Relaxed structures: Fddd TiGe2(111) on Fm-3m Al(100)

4 cells of TiGe2(111) on 12 of Al(100), with [2-1-1] along [010]; the film is strained by +0.6% and −2.7% in the plane and +1.2% along its normal. The learned potential PET-MAD placed the film on the substrate, for up to three pairs of terminations. DFT then relaxed up to 6 Å on each side of the interface, with the rest of the substrate held and the rest of the film rigid, and the same atoms of each slab alone.

The interface (72 Al, 48 Ge and 24 Ti atoms), relaxed in r2SCAN+rVV10:
144
Lattice="-5.6254 5.6254 0 -8.4381 -8.4381 0 0 0 35.84" pbc="T T F"
Al -9.847 -4.223 6.541
Al -7.034 -4.223 6.541
Al -4.221 -4.222 6.541
Al -12.659 -1.41 6.541
Al -9.847 -1.41 6.541
Al -7.034 -1.41 6.541
Al -4.221 -1.41 6.541
Al -1.409 -1.41 6.541
Al -7.034 1.403 6.541
Al -4.221 1.403 6.541
Al -1.409 1.403 6.541
Al -4.221 4.216 6.541
Al -8.441 -5.627 8.571
Al -5.628 -5.627 8.571
Al -11.253 -2.814 8.571
Al -8.441 -2.814 8.571
Al -5.628 -2.814 8.571
Al -2.815 -2.814 8.571
Al -8.441 -0.002 8.571
Al -5.628 -0.002 8.571
Al -2.815 -0.002 8.571
Al -0.003 -0.002 8.571
Al -5.628 2.811 8.571
Al -2.815 2.811 8.571
Al -7.032 -7.032 10.585
Al -9.845 -4.219 10.585
Al -7.032 -4.219 10.585
Al -4.219 -4.219 10.585
Al -9.845 -1.407 10.585
Al -7.032 -1.407 10.585
Al -4.219 -1.407 10.585
Al -1.407 -1.407 10.585
Al -7.032 1.406 10.585
Al -4.219 1.406 10.585
Al -1.407 1.406 10.585
Al -4.219 4.219 10.585
Al -8.443 -8.427 12.593
Al -8.429 -5.631 12.584
Al -5.623 -5.623 12.583
Al -11.265 -2.807 12.586
Al -8.42 -2.791 12.583
Al -5.626 -2.798 12.606
Al -2.828 -2.818 12.584
Al -8.426 0.008 12.604
Al -5.608 0.002 12.602
Al -2.825 -0.006 12.607
Al -5.635 2.815 12.597
Al -2.846 2.796 12.579
Al -9.857 -4.218 14.486
Al -7.042 -7.026 14.601
Al -12.658 -4.207 14.637
Al -6.978 -4.244 14.628
Al -4.239 -4.225 14.614
Al -9.876 -1.36 14.617
Al -7.015 -1.402 14.64
Al -1.423 -1.388 14.569
Al -6.979 1.347 14.618
Al -4.238 -1.377 14.668
Al -4.195 1.424 14.657
Al -1.407 1.406 14.659
Al -8.485 -2.903 16.321
Al -8.377 2.716 16.372
Al -8.458 -5.573 16.635
Al -11.086 -5.395 16.626
Al -5.646 2.854 16.618
Al -5.657 5.564 16.597
Al -11.27 -2.648 16.678
Al -8.55 -0.004 16.731
Al -2.826 0.079 16.737
Al -5.642 -5.516 16.799
Al -5.674 -2.753 16.841
Al -5.618 -0.009 16.788
Ge -7.281 -6.981 18.338
Ge -4.019 1.96 18.345
Ge -7.911 -1.784 18.447
Ge -3.226 -1.959 18.574
Ge -10.019 -3.593 18.724
Ge -1.354 -0.077 19.008
Ge -5.469 -4.206 19.115
Ge -6.451 0.681 19.209
Ti -9.728 -5.992 19.54
Ti -10.411 -1.031 19.456
Ti -5.557 -1.713 19.647
Ti -6.235 3.173 19.646
Ti -8.114 -3.267 20.611
Ti -13.165 -2.569 20.589
Ti -3.96 0.93 20.645
Ti -8.828 1.702 20.599
Ge -3.622 3.546 20.558
Ge -7.17 -5.621 20.726
Ge -7.956 -0.685 20.87
Ge -2.936 -1.379 21.015
Ge -10.643 -2.421 21.625
Ge -5.653 -3.07 21.817
Ge -1.449 1.169 21.772
Ge -6.352 1.871 21.843
Ge -9.568 -4.718 22.159
Ge -5.386 -0.504 22.213
Ge -10.282 0.183 22.162
Ge -6.01 4.411 22.208
Ge -7.305 -6.912 23.085
Ge -8.043 -2.005 23.139
Ge -3.793 2.261 23.054
Ge -3.11 -2.71 23.177
Ti -7.112 -4.388 23.496
Ti -12.006 -3.663 23.505
Ti -2.879 -0.15 23.524
Ti -7.815 0.529 23.512
Ti -9.791 -5.966 24.461
Ti -5.572 -1.747 24.461
Ti -10.494 -1.044 24.461
Ti -6.275 3.175 24.461
Ge -4.594 -4.115 24.755
Ge -9.517 -3.412 24.755
Ge -0.375 0.104 24.755
Ge -5.297 0.807 24.755
Ge -7.314 -5.682 25.767
Ge -3.095 -1.463 25.767
Ge -8.017 -0.76 25.767
Ge -3.798 3.459 25.767
Ge -6.966 -3.122 26.158
Ge -11.888 -2.419 26.158
Ge -2.747 1.097 26.158
Ge -7.669 1.8 26.158
Ge -9.697 -4.73 26.947
Ge -5.478 -0.511 26.947
Ge -10.4 0.192 26.947
Ge -6.181 4.411 26.947
Ti -8.694 -7.093 27.464
Ti -4.475 -2.874 27.464
Ti -9.398 -2.171 27.464
Ti -5.178 2.048 27.464
Ti -7.133 -4.518 28.314
Ti -12.055 -3.815 28.314
Ti -2.914 -0.299 28.314
Ti -7.836 0.404 28.314
Ge -6.999 -2.031 28.799
Ge -11.921 -1.328 28.799
Ge -2.78 2.188 28.799
Ge -7.702 2.891 28.799
Ge -9.541 -4.344 29.41
Ge -5.322 -0.125 29.41
Ge -10.244 0.578 29.41
Ge -6.025 4.797 29.41

The strained slab of Fddd TiGe2(111) alone (48 Ge and 24 Ti atoms), relaxed in r2SCAN+rVV10:
72
Lattice="-5.6254 5.6254 0 -8.4381 -8.4381 0 0 0 24" pbc="T T F"
Ge -7.383 -5.907 6.518
Ge -3.164 -1.688 6.518
Ge -8.086 -0.985 6.518
Ge -3.867 3.235 6.518
Ge -5.671 -4.031 7.124
Ge -10.594 -3.328 7.124
Ge -1.453 0.188 7.125
Ge -6.375 0.891 7.125
Ti -9.782 -5.781 7.647
Ti -5.563 -1.562 7.646
Ti -10.485 -0.859 7.647
Ti -6.266 3.36 7.647
Ti -8.189 -3.218 8.525
Ti -13.111 -2.515 8.525
Ti -3.97 1.001 8.525
Ti -8.892 1.704 8.525
Ge -7.207 -5.57 8.974
Ge -2.988 -1.351 8.974
Ge -7.91 -0.647 8.974
Ge -3.691 3.572 8.974
Ge -5.687 -2.999 9.788
Ge -10.609 -2.296 9.788
Ge -1.468 1.22 9.788
Ge -6.39 1.924 9.788
Ge -9.595 -4.646 10.197
Ge -5.376 -0.426 10.197
Ge -10.298 0.277 10.197
Ge -6.079 4.496 10.197
Ge -7.356 -6.901 11.18
Ge -3.137 -2.681 11.18
Ge -8.06 -1.978 11.18
Ge -3.841 2.241 11.18
Ti -7.105 -4.35 11.506
Ti -12.027 -3.647 11.506
Ti -2.886 -0.131 11.506
Ti -7.808 0.572 11.506
Ti -9.816 -5.909 12.49
Ti -5.596 -1.69 12.49
Ti -10.519 -0.987 12.49
Ti -6.3 3.232 12.49
Ge -4.619 -4.059 12.784
Ge -9.541 -3.356 12.784
Ge -0.4 0.16 12.784
Ge -5.322 0.863 12.784
Ge -7.339 -5.626 13.796
Ge -3.12 -1.407 13.796
Ge -8.042 -0.704 13.796
Ge -3.823 3.515 13.796
Ge -6.991 -3.065 14.186
Ge -11.913 -2.362 14.186
Ge -2.772 1.154 14.186
Ge -7.694 1.857 14.186
Ge -9.722 -4.674 14.976
Ge -5.503 -0.455 14.976
Ge -10.425 0.248 14.976
Ge -6.206 4.467 14.976
Ti -8.719 -7.037 15.493
Ti -4.5 -2.818 15.493
Ti -9.422 -2.115 15.493
Ti -5.203 2.104 15.493
Ti -7.158 -4.461 16.343
Ti -12.08 -3.758 16.343
Ti -2.938 -0.242 16.343
Ti -7.861 0.461 16.343
Ge -7.024 -1.975 16.827
Ge -11.946 -1.272 16.827
Ge -2.805 2.244 16.827
Ge -7.727 2.947 16.827
Ge -9.566 -4.288 17.439
Ge -5.347 -0.069 17.439
Ge -10.269 0.634 17.439
Ge -6.05 4.853 17.439
